Relaxed structures: GaAs0.3125Sb0.6875/AlAs0.25Sb0.75 on Al0.5625Ga0.4375Sb(001)

Each layer is strained to the substrate's lattice, and an alloy is one quasirandom cell.

Bulk GaAs0.3125Sb0.6875, strained in its (001) plane (5 As, 16 Ga and 11 Sb atoms), relaxed in r2SCAN+rVV10:
32
Lattice="8.6833 0 0 0 8.6833 0 0 0 11.6159" pbc="T T T"
Ga 4.219 0.001 0.832
Ga 4.337 4.339 0.786
Ga 0.004 4.353 0.751
Ga 0.118 8.671 0.805
Sb 6.529 8.676 2.246
Sb 2.151 4.346 2.262
Sb 6.533 4.352 2.261
As 2.149 8.669 2.264
Ga 2.08 2.074 3.646
Ga 6.623 2.178 3.739
Ga 2.155 6.597 3.704
Ga 6.522 6.508 3.791
As 0.039 2.163 5.092
Sb 4.321 2.163 5.083
As 0.028 6.521 5.083
As 4.31 6.515 5.068
Ga 0.101 4.354 6.44
Ga 0.011 8.676 6.394
Ga 4.234 4.441 6.492
Ga 4.336 8.576 6.45
As 2.159 4.366 7.89
Sb 6.517 4.363 7.911
Sb 2.162 8.669 7.917
Sb 6.524 8.664 7.909
Ga 2.173 2.28 9.302
Ga 2.154 6.412 9.33
Ga 6.506 2.16 9.408
Ga 6.526 6.526 9.442
Sb 0.032 2.174 10.879
Sb 4.305 2.175 10.89
Sb 0.035 6.511 10.891
Sb 4.305 6.508 10.896

Bulk AlAs0.25Sb0.75, strained in its (001) plane (16 Al, 4 As and 12 Sb atoms), relaxed in r2SCAN+rVV10:
32
Lattice="8.6833 0 0 0 8.6833 0 0 0 11.8709" pbc="T T T"
Al 0.099 0.113 0.744
Al 0.008 4.224 0.658
Al 4.332 4.21 0.685
Al 4.235 0.127 0.768
As 2.149 0.068 2.192
Sb 6.526 0.055 2.187
Sb 2.153 4.301 2.208
Sb 6.529 4.284 2.196
Al 2.16 6.633 3.567
Al 2.072 2.077 3.699
Al 6.517 6.518 3.651
Al 6.625 2.162 3.791
As 0.027 2.151 5.163
Sb 4.327 2.155 5.153
Sb 0.019 6.528 5.169
Sb 4.319 6.532 5.159
Al 0.002 0.121 6.616
Al 0.018 4.217 6.592
Al 4.343 0.021 6.705
Al 4.327 4.322 6.678
Sb 2.15 0.055 8.192
Sb 6.535 0.054 8.194
Sb 2.151 4.282 8.191
Sb 6.534 4.284 8.192
Al 2.154 6.51 9.624
Al 6.528 6.525 9.652
Al 2.17 2.168 9.816
Al 6.512 2.151 9.837
As 0.018 2.147 11.153
As 4.321 2.148 11.157
Sb 0.017 6.529 11.173
Sb 4.323 6.528 11.17

A superlattice of the two layers (24 Al, 15 As, 24 Ga and 33 Sb atoms), relaxed in r2SCAN:
96
Lattice="8.6833 0 0 0 8.6833 0 0 0 35.2319" pbc="T T T"
Ga 0.041 4.28 0.596
Ga 4.309 4.346 0.722
Ga 0.088 0.045 0.753
Ga 4.238 0 0.876
Sb 6.557 4.346 2.148
Sb 2.131 4.342 2.203
As 2.123 8.678 2.233
Sb 6.544 0.001 2.255
Ga 2.072 2.081 3.615
Ga 6.629 2.206 3.704
Ga 6.548 6.484 3.741
Ga 2.13 6.595 3.662
Sb 4.321 2.175 5.048
As 4.312 6.506 5.016
As 0.038 2.175 5.074
As 0.027 6.513 5.074
Ga 0.102 4.354 6.438
Ga 4.338 8.575 6.412
Ga 0.008 8.679 6.378
Ga 4.233 4.444 6.469
As 2.164 4.367 7.884
Sb 6.513 4.363 7.903
Sb 2.168 8.67 7.905
Sb 6.519 8.665 7.898
Ga 2.176 2.286 9.307
Ga 2.157 6.408 9.33
Ga 6.505 2.162 9.409
Ga 6.523 6.526 9.438
Sb 0.031 2.181 10.895
Sb 4.308 2.184 10.903
Sb 0.033 6.502 10.895
Sb 4.307 6.501 10.905
Ga 4.214 0.001 12.444
Ga 4.35 4.341 12.438
Ga 8.672 4.358 12.409
Ga 0.125 8.664 12.424
Sb 6.526 8.671 13.843
Sb 2.155 4.351 13.906
As 2.154 8.667 13.892
Sb 6.528 4.357 13.964
Ga 2.086 2.068 15.281
Ga 6.621 2.121 15.39
Ga 2.169 6.604 15.362
Ga 6.51 6.569 15.463
As 0.049 2.121 16.749
As 0.037 6.559 16.743
Sb 4.313 2.129 16.751
As 4.301 6.57 16.784
Al 0.036 4.35 17.985
Al 4.313 4.443 18.111
Al 0.099 8.669 18.124
Al 4.225 8.601 18.252
Sb 6.559 4.345 19.558
Sb 2.128 4.352 19.616
As 2.118 8.679 19.625
Sb 6.548 8.674 19.606
Al 2.129 6.62 21.05
Al 2.066 2.072 21.064
Al 6.628 2.172 21.129
Al 6.546 6.503 21.119
As 0.019 2.153 22.545
Sb 4.332 2.157 22.524
Sb 4.322 6.523 22.593
Sb 0.016 6.52 22.661
Al 8.682 0.141 24.045
Al 0.016 4.192 24.029
Al 4.344 0.034 24.113
Al 4.327 4.304 24.095
Sb 2.154 0.064 25.622
Sb 6.53 0.064 25.623
Sb 2.154 4.271 25.62
Sb 6.529 4.275 25.62
Al 2.154 6.507 27.056
Al 6.529 6.523 27.078
Al 2.172 2.171 27.259
Al 6.51 2.155 27.274
As 0.013 2.155 28.598
As 4.326 2.156 28.597
Sb 0.013 6.522 28.614
Sb 4.328 6.522 28.608
Al 4.343 4.205 30.013
Al 8.681 4.221 29.998
Al 0.096 0.116 30.051
Al 4.239 0.134 30.066
As 2.157 0.08 31.485
Sb 6.52 0.068 31.498
Sb 2.161 4.29 31.531
Sb 6.522 4.271 31.568
Al 2.179 6.646 32.844
Al 2.071 2.064 33.034
Al 6.498 6.547 32.975
Al 6.632 2.127 33.17
Sb 0.04 6.558 34.417
As 0.051 2.114 34.522
Sb 4.309 2.121 34.529
Sb 4.296 6.566 34.484
